Relaxed structures from a DFT study of Ga on Ge's site at the Lomer edge dislocation in Ge (Fd-3m)

They can include metastable forms and reference structures, such as a clean host or a free molecule. Learned potentials proposed many of the starting structures, and made any amorphous part.

The defect in the dipole's cell (GaGe559), relaxed in r2SCAN:
560
Lattice="19.962 -20.1924 -2.0262 19.9653 20.1924 1.9898 0 0 16.0607" pbc="T T T"
Ge 30.609 -4.758 -0.053
Ge 33.406 -0.557 -0.052
Ge 20.05 -18.036 -0.019
Ge 22.153 -16.591 -0.022
Ge 18.174 -16.547 -0.018
Ge 20.496 -12.27 -0.02
Ge 24.506 -12.269 -0.025
Ge 16.594 -12.21 -0.016
Ge 12.661 -12.086 -0.014
Ge 10.645 -10.765 -0.009
Ge 14.667 -10.765 -0.015
Ge 18.567 -10.791 -0.018
Ge 22.504 -10.817 -0.024
Ge 26.571 -10.842 -0.027
Ge 8.642 -6.776 -0.007
Ge 12.64 -6.775 -0.012
Ge 16.521 -6.609 -0.016
Ge 20.4 -6.487 -0.022
Ge 24.438 -6.442 -0.027
Ge 28.576 -6.297 -0.017
Ge 32.644 -6.297 -0.02
Ge 10.641 -5.48 -0.009
Ge 6.776 -5.269 -0.007
Ge 14.508 -5.268 -0.012
Ge 18.359 -5.055 -0.019
Ge 22.341 -5.029 -0.024
Ge 26.411 -4.946 -0.034
Ge 34.808 -4.948 -0.04
Ge 9.394 -1.315 -0.009
Ge 11.887 -1.315 -0.008
Ge 5.635 -0.824 -0.003
Ge 15.647 -0.823 -0.015
Ge 1.605 -0.746 -0.002
Ge 19.683 -0.745 -0.019
Ge 23.728 -0.689 -0.024
Ge 37.493 -0.689 -0.038
Ge 27.819 -0.557 -0.045
Ge 19.681 -19.443 1.988
Ge 22.338 -15.157 1.986
Ge 18.362 -15.131 1.989
Ge 20.399 -13.697 1.987
Ge 24.426 -13.737 1.983
Ge 16.523 -13.58 1.992
Ge 10.642 -9.428 1.998
Ge 14.665 -9.425 1.992
Ge 18.567 -9.396 1.99
Ge 22.507 -9.364 1.983
Ge 26.574 -9.342 1.985
Ge 30.609 -9.33 1.98
Ge 8.627 -8.107 2.001
Ge 12.659 -8.106 1.996
Ge 16.593 -7.98 1.992
Ge 20.495 -7.915 1.987
Ge 24.507 -7.913 1.981
Ge 28.58 -7.824 1.978
Ge 10.641 -4.178 1.998
Ge 6.865 -3.908 2.001
Ge 14.417 -3.907 1.996
Ge 18.17 -3.638 1.988
Ge 22.159 -3.594 1.983
Ge 26.278 -3.488 1.977
Ge 34.944 -3.491 1.972
Ge 30.613 -3.259 1.972
Ge 8.867 -2.604 1.998
Ge 12.414 -2.604 2
Ge 5.188 -2.222 2.004
Ge 16.096 -2.22 1.993
Ge 20.051 -2.153 1.99
Ge 24.078 -2.107 1.984
Ge 37.143 -2.108 1.97
Ge 28.25 -1.963 1.972
Ge 32.973 -1.964 1.965
Ge 8.274 1.97 2.002
Ge 13.011 1.969 1.996
Ge 4.107 2.111 2.005
Ge 17.18 2.11 1.992
Ge 21.204 2.155 1.988
Ge 25.155 2.222 1.985
Ge 36.069 2.224 1.973
Ge 28.841 2.602 1.973
Ge 32.385 2.602 1.974
Ge 10.641 3.241 1.998
Ge 6.303 3.496 2.001
Ge 14.982 3.494 1.996
Ge 19.098 3.598 1.993
Ge 23.084 3.642 1.991
Ge 26.838 3.906 1.982
Ge 34.388 3.906 1.976
Ge 30.613 4.177 1.978
Ge 8.622 7.831 1.999
Ge 12.668 7.831 1.997
Ge 16.747 7.92 1.994
Ge 20.758 7.919 1.991
Ge 24.66 7.98 1.985
Ge 28.594 8.105 1.982
Ge 10.645 9.342 1.996
Ge 14.68 9.348 1.995
Ge 18.748 9.371 1.993
Ge 22.687 9.398 1.987
Ge 26.588 9.425 1.985
Ge 24.729 13.581 1.986
Ge 16.819 13.747 1.993
Ge 20.853 13.701 1.991
Ge 22.893 15.133 1.988
Ge 18.913 15.161 1.989
Ge 20.049 -18.036 3.996
Ge 22.153 -16.592 3.993
Ge 18.172 -16.548 3.996
Ge 20.497 -12.269 3.995
Ge 24.504 -12.272 3.992
Ge 16.594 -12.209 3.999
Ge 12.66 -12.086 4.002
Ge 10.645 -10.765 4.006
Ge 14.667 -10.765 4
Ge 18.566 -10.791 3.998
Ge 22.504 -10.817 3.991
Ge 26.569 -10.847 3.99
Ge 8.642 -6.776 4.008
Ge 12.64 -6.774 4.003
Ge 16.521 -6.609 4
Ge 20.4 -6.488 3.993
Ge 24.434 -6.447 3.989
Ge 28.563 -6.304 3.987
Ge 32.658 -6.306 3.984
Ge 10.641 -5.48 4.006
Ge 6.776 -5.269 4.009
Ge 14.508 -5.268 4.004
Ge 18.359 -5.055 3.997
Ge 22.341 -5.029 3.992
Ge 34.814 -4.952 3.981
Ge 26.406 -4.949 3.987
Ge 30.61 -4.766 3.989
Ge 9.394 -1.315 4.006
Ge 11.887 -1.316 4.007
Ge 5.634 -0.825 4.012
Ge 15.648 -0.823 4
Ge 1.603 -0.747 4.013
Ge 19.684 -0.746 3.996
Ge 23.73 -0.691 3.992
Ge 37.491 -0.691 3.978
Ge 27.836 -0.554 3.984
Ge 33.389 -0.554 3.977
Ge 7.862 0.553 4.009
Ge 13.42 0.553 4.003
Ge 3.759 0.693 4.013
Ge 17.527 0.693 4
Ge 21.573 0.748 3.996
Ge 25.609 0.826 3.993
Ge 35.616 0.827 3.979
Ge 29.366 1.317 3.984
Ge 31.86 1.317 3.985
Ge 10.644 4.777 4.006
Ge 6.437 4.958 4.009
Ge 14.851 4.957 4.003
Ge 18.914 5.033 4
Ge 22.893 5.058 3.997
Ge 26.745 5.268 3.989
Ge 34.477 5.269 3.983
Ge 30.612 5.479 3.986
Ge 8.593 6.311 4.006
Ge 12.694 6.31 4.004
Ge 16.823 6.452 4.002
Ge 20.855 6.492 4
Ge 24.733 6.609 3.993
Ge 28.614 6.774 3.99
Ge 32.611 6.776 3.984
Ge 14.682 10.848 4.006
Ge 18.747 10.824 4
Ge 22.686 10.793 3.995
Ge 26.586 10.765 3.993
Ge 24.66 12.21 3.993
Ge 16.747 12.276 3.999
Ge 20.758 12.273 3.997
Ge 12.675 12.367 4.001
Ge 19.096 16.595 3.998
Ge 23.079 16.551 3.996
Ge 21.202 18.038 3.995
Ge 19.681 -19.443 6.004
Ge 22.337 -15.159 6.002
Ge 18.361 -15.131 6.004
Ge 20.398 -13.697 6.001
Ge 24.425 -13.739 5.998
Ge 16.523 -13.58 6.007
Ge 10.642 -9.428 6.013
Ge 14.665 -9.425 6.007
Ge 18.567 -9.397 6.005
Ge 22.507 -9.365 5.999
Ge 26.574 -9.341 5.997
Ge 30.609 -9.332 5.995
Ge 8.627 -8.107 6.016
Ge 12.659 -8.106 6.011
Ge 16.593 -7.98 6.008
Ge 20.495 -7.915 6.002
Ge 24.506 -7.914 5.998
Ge 28.584 -7.821 5.996
Ge 10.641 -4.178 6.014
Ge 6.865 -3.908 6.016
Ge 14.417 -3.907 6.011
Ge 18.171 -3.638 6.003
Ge 22.159 -3.595 6
Ge 26.276 -3.49 5.997
Ge 34.946 -3.493 5.992
Ge 30.613 -3.24 5.995
Ge 8.867 -2.604 6.013
Ge 12.414 -2.604 6.015
Ge 5.187 -2.222 6.019
Ge 16.096 -2.22 6.008
Ge 20.052 -2.153 6.005
Ge 24.077 -2.106 6.001
Ge 37.143 -2.108 5.987
Ge 28.246 -1.963 5.998
Ge 32.977 -1.964 5.991
Ge 8.274 1.969 6.017
Ge 13.011 1.969 6.011
Ge 4.106 2.111 6.02
Ge 17.181 2.11 6.007
Ge 21.205 2.154 6.003
Ge 25.159 2.22 6.001
Ge 36.065 2.222 5.988
Ge 28.84 2.604 5.993
Ge 32.386 2.603 5.995
Ge 10.641 3.24 6.013
Ge 6.303 3.495 6.016
Ge 14.982 3.493 6.011
Ge 19.099 3.598 6.008
Ge 23.085 3.641 6.005
Ge 26.838 3.908 5.998
Ge 34.388 3.909 5.992
Ge 30.613 4.178 5.994
Ge 8.622 7.829 6.015
Ge 12.669 7.828 6.013
Ge 16.749 7.918 6.011
Ge 20.758 7.92 6.006
Ge 24.66 7.98 6.001
Ge 28.594 8.105 5.997
Ge 10.645 9.339 6.012
Ge 14.682 9.344 6.012
Ge 18.748 9.371 6.008
Ge 22.687 9.398 6.003
Ge 26.588 9.425 6.001
Ge 24.729 13.581 6.001
Ge 16.823 13.742 6.008
Ge 20.853 13.701 6.006
Ge 22.893 15.133 6.003
Ge 18.914 15.161 6.005
Ge 20.049 -18.036 8.013
Ge 22.153 -16.592 8.009
Ge 18.173 -16.547 8.01
Ge 20.496 -12.27 8.01
Ge 24.503 -12.272 8.005
Ge 16.594 -12.21 8.015
Ge 12.66 -12.086 8.017
Ge 10.645 -10.765 8.021
Ge 14.667 -10.765 8.016
Ge 18.566 -10.791 8.013
Ge 22.504 -10.818 8.007
Ge 26.569 -10.847 8.003
Ge 8.642 -6.776 8.024
Ge 12.64 -6.774 8.018
Ge 16.521 -6.609 8.015
Ge 20.4 -6.488 8.009
Ge 24.434 -6.447 8.006
Ge 28.563 -6.305 8.005
Ge 32.658 -6.306 8.003
Ge 10.641 -5.48 8.022
Ge 6.776 -5.269 8.024
Ge 14.508 -5.268 8.019
Ge 18.359 -5.055 8.012
Ge 22.341 -5.029 8.009
Ge 34.813 -4.952 8.002
Ge 26.406 -4.95 8.008
Ge 30.61 -4.766 8
Ge 9.394 -1.315 8.021
Ge 11.887 -1.315 8.022
Ge 5.634 -0.825 8.027
Ge 15.648 -0.823 8.015
Ge 1.603 -0.747 8.029
Ge 19.684 -0.746 8.012
Ge 23.73 -0.691 8.01
Ge 37.491 -0.691 7.996
Ge 27.836 -0.554 8.011
Ge 33.389 -0.554 8.004
Ge 7.862 0.553 8.025
Ge 13.42 0.553 8.018
Ge 3.759 0.693 8.028
Ge 17.527 0.693 8.015
Ge 21.573 0.748 8.012
Ge 25.609 0.826 8.01
Ge 35.616 0.827 7.996
Ge 29.366 1.317 8.002
Ge 31.86 1.317 8.003
Ge 10.643 4.775 8.021
Ge 6.437 4.957 8.024
Ge 14.851 4.956 8.019
Ge 18.915 5.031 8.015
Ge 22.893 5.058 8.011
Ge 26.745 5.267 8.006
Ge 34.477 5.269 8
Ge 30.612 5.479 8.002
Ge 8.593 6.309 8.022
Ge 12.694 6.308 8.02
Ge 16.825 6.45 8.017
Ge 20.855 6.492 8.014
Ge 24.734 6.609 8.008
Ge 28.614 6.774 8.005
Ge 32.611 6.776 8
Ge 14.681 10.849 8.019
Ge 18.748 10.823 8.016
Ge 22.686 10.793 8.01
Ge 26.586 10.765 8.008
Ge 24.659 12.21 8.009
Ge 16.748 12.276 8.017
Ge 20.758 12.273 8.013
Ge 12.671 12.371 8.019
Ge 19.096 16.594 8.014
Ge 23.079 16.551 8.012
Ge 21.202 18.038 8.011
Ge 19.682 -19.444 10.02
Ge 22.338 -15.158 10.017
Ge 18.361 -15.132 10.02
Ge 20.398 -13.697 10.017
Ge 24.426 -13.737 10.014
Ge 16.523 -13.581 10.022
Ge 10.642 -9.428 10.028
Ge 14.665 -9.425 10.023
Ge 18.567 -9.397 10.02
Ge 22.507 -9.364 10.015
Ge 26.573 -9.343 10.009
Ge 30.608 -9.33 10.009
Ge 8.627 -8.107 10.031
Ge 12.659 -8.106 10.026
Ge 16.593 -7.98 10.023
Ge 20.495 -7.916 10.018
Ge 24.507 -7.913 10.016
Ge 28.579 -7.825 10.014
Ge 10.641 -4.178 10.029
Ge 6.865 -3.908 10.031
Ge 14.417 -3.907 10.026
Ge 18.17 -3.638 10.019
Ge 22.159 -3.594 10.016
Ge 26.278 -3.489 10.017
Ge 34.945 -3.491 10.012
Ge 30.613 -3.259 10.017
Ge 8.867 -2.604 10.029
Ge 12.414 -2.604 10.03
Ge 5.188 -2.222 10.035
Ge 16.096 -2.219 10.024
Ge 20.051 -2.153 10.021
Ge 24.078 -2.107 10.019
Ge 37.143 -2.108 10.004
Ge 28.25 -1.964 10.023
Ge 32.973 -1.964 10.016
Ge 8.274 1.969 10.032
Ge 13.011 1.969 10.026
Ge 4.106 2.111 10.036
Ge 17.18 2.11 10.022
Ge 21.204 2.155 10.019
Ge 25.155 2.222 10.016
Ge 36.069 2.224 10.004
Ge 28.841 2.602 10.013
Ge 32.385 2.602 10.014
Ge 10.641 3.24 10.029
Ge 6.303 3.495 10.032
Ge 14.982 3.493 10.027
Ge 19.098 3.598 10.024
Ge 23.084 3.642 10.019
Ge 26.838 3.905 10.013
Ge 34.388 3.907 10.007
Ge 30.613 4.177 10.01
Ge 8.622 7.829 10.029
Ge 12.669 7.828 10.027
Ge 16.749 7.918 10.024
Ge 20.758 7.919 10.021
Ge 24.66 7.98 10.016
Ge 28.594 8.105 10.012
Ge 10.645 9.339 10.029
Ge 14.683 9.343 10.025
Ge 18.748 9.37 10.024
Ge 22.687 9.398 10.018
Ge 26.588 9.424 10.016
Ge 24.729 13.581 10.016
Ge 16.823 13.742 10.025
Ge 20.853 13.701 10.021
Ge 22.892 15.133 10.019
Ge 18.913 15.161 10.022
Ge 20.05 -18.036 12.027
Ge 22.153 -16.592 12.024
Ge 18.171 -16.549 12.026
Ge 20.496 -12.27 12.025
Ge 24.505 -12.269 12.022
Ge 16.594 -12.21 12.03
Ge 12.661 -12.086 12.032
Ge 10.645 -10.765 12.036
Ge 14.667 -10.765 12.031
Ge 18.566 -10.791 12.028
Ge 22.504 -10.817 12.022
Ge 26.571 -10.842 12.021
Ge 8.642 -6.776 12.039
Ge 12.64 -6.774 12.033
Ge 16.521 -6.609 12.03
Ge 20.4 -6.487 12.024
Ge 24.438 -6.442 12.022
Ge 28.577 -6.296 12.008
Ge 32.644 -6.298 12.005
Ge 10.641 -5.48 12.037
Ge 6.776 -5.269 12.039
Ge 14.508 -5.268 12.034
Ge 18.359 -5.055 12.028
Ge 22.341 -5.029 12.025
Ge 26.411 -4.947 12.029
Ge 34.808 -4.949 12.023
Ge 30.611 -4.758 12.043
Ge 9.394 -1.315 12.037
Ge 11.887 -1.315 12.037
Ge 5.635 -0.824 12.042
Ge 15.647 -0.823 12.03
Ge 1.604 -0.746 12.044
Ge 19.683 -0.745 12.027
Ge 23.728 -0.689 12.026
Ge 37.493 -0.689 12.012
Ge 27.82 -0.556 12.039
Ge 33.406 -0.556 12.032
Ge 7.863 0.553 12.04
Ge 13.419 0.553 12.034
Ge 3.76 0.693 12.043
Ge 17.526 0.693 12.03
Ge 21.572 0.747 12.027
Ge 25.608 0.827 12.02
Ge 35.617 0.828 12.007
Ge 29.365 1.306 12.018
Ge 31.862 1.307 12.019
Ge 10.643 4.777 12.037
Ge 6.437 4.958 12.039
Ge 14.851 4.957 12.034
Ge 18.914 5.033 12.031
Ge 22.894 5.057 12.027
Ge 26.745 5.266 12.02
Ge 34.477 5.268 12.015
Ge 30.612 5.479 12.017
Ge 8.593 6.311 12.038
Ge 12.694 6.31 12.036
Ge 16.823 6.452 12.033
Ge 20.856 6.491 12.03
Ge 24.733 6.609 12.024
Ge 28.613 6.774 12.021
Ge 32.611 6.775 12.015
Ge 14.682 10.847 12.031
Ge 18.747 10.824 12.032
Ge 22.686 10.793 12.025
Ge 26.586 10.765 12.023
Ge 24.659 12.21 12.024
Ge 16.747 12.276 12.034
Ge 20.758 12.273 12.028
Ge 12.675 12.366 12.037
Ge 19.096 16.595 12.031
Ge 23.079 16.551 12.027
Ge 21.202 18.038 12.026
Ge 19.682 -19.444 14.034
Ge 22.338 -15.157 14.032
Ge 18.361 -15.132 14.034
Ge 20.398 -13.697 14.032
Ge 24.426 -13.737 14.029
Ge 16.523 -13.581 14.037
Ge 10.642 -9.428 14.043
Ge 14.665 -9.425 14.038
Ge 18.567 -9.396 14.036
Ge 22.508 -9.364 14.03
Ge 26.579 -9.334 14.027
Ge 30.609 -9.324 14.025
Ge 8.627 -8.107 14.047
Ge 12.659 -8.106 14.042
Ge 16.593 -7.98 14.038
Ge 20.495 -7.915 14.033
Ge 24.507 -7.912 14.028
Ge 28.586 -7.809 14.026
Ge 10.641 -4.178 14.044
Ge 6.865 -3.907 14.047
Ge 14.417 -3.907 14.041
Ge 18.169 -3.638 14.034
Ge 22.155 -3.592 14.03
Ge 26.284 -3.464 14.027
Ge 34.938 -3.465 14.022
Ga 30.614 -3.224 14.026
Ge 8.868 -2.604 14.044
Ge 12.414 -2.604 14.045
Ge 5.189 -2.222 14.05
Ge 16.095 -2.22 14.039
Ge 20.049 -2.153 14.036
Ge 24.075 -2.111 14.032
Ge 37.145 -2.112 14.017
Ge 28.276 -1.974 14.028
Ge 32.947 -1.973 14.021
Ge 8.274 1.97 14.047
Ge 13.01 1.969 14.041
Ge 17.18 2.111 14.037
Ge 21.204 2.155 14.034
Ge 25.157 2.219 14.031
Ge 36.067 2.221 14.018
Ge 28.842 2.6 14.024
Ge 32.384 2.6 14.025
Ge 10.641 3.24 14.044
Ge 6.303 3.496 14.047
Ge 14.982 3.494 14.042
Ge 19.098 3.598 14.039
Ge 23.086 3.64 14.036
Ge 26.839 3.904 14.028
Ge 34.387 3.905 14.022
Ge 30.613 4.177 14.025
Ge 8.622 7.832 14.045
Ge 12.668 7.831 14.043
Ge 16.747 7.921 14.041
Ge 20.758 7.919 14.036
Ge 24.66 7.98 14.031
Ge 28.594 8.105 14.027
Ge 10.645 9.342 14.045
Ge 14.68 9.348 14.042
Ge 18.748 9.371 14.039
Ge 22.687 9.398 14.033
Ge 26.588 9.424 14.031
Ge 24.729 13.581 14.031
Ge 16.819 13.747 14.041
Ge 20.853 13.701 14.036
Ge 22.893 15.133 14.034
Ge 18.914 15.161 14.038
Ge 4.107 2.111 14.051
Ge 13.419 0.553 16.049
Ge 17.526 0.693 16.046
Ge 21.572 0.747 16.042
Ge 25.608 0.827 16.043
Ge 35.617 0.828 16.03
Ge 29.364 1.306 16.03
Ge 31.862 1.305 16.031
Ge 14.85 4.957 16.049
Ge 18.914 5.033 16.045
Ge 22.894 5.057 16.041
Ge 26.745 5.266 16.034
Ge 34.477 5.268 16.029
Ge 30.612 5.479 16.031
Ge 16.823 6.453 16.048
Ge 20.856 6.491 16.045
Ge 24.734 6.609 16.039
Ge 28.613 6.774 16.036
Ge 32.611 6.775 16.03
Ge 18.747 10.824 16.046
Ge 22.686 10.793 16.04
Ge 26.586 10.765 16.038
Ge 14.676 10.856 16.049
Ge 24.659 12.21 16.039
Ge 16.747 12.277 16.047
Ge 20.757 12.273 16.043
Ge 12.669 12.382 16.049
Ge 19.1 16.598 16.045
Ge 23.081 16.552 16.042
Ge 21.205 18.038 16.041
Ge 7.863 0.553 16.055
Ge 3.76 0.693 16.058
Ge 10.644 4.777 16.051
Ge 6.438 4.959 16.054
Ge 8.593 6.312 16.052
Ge 12.694 6.311 16.05
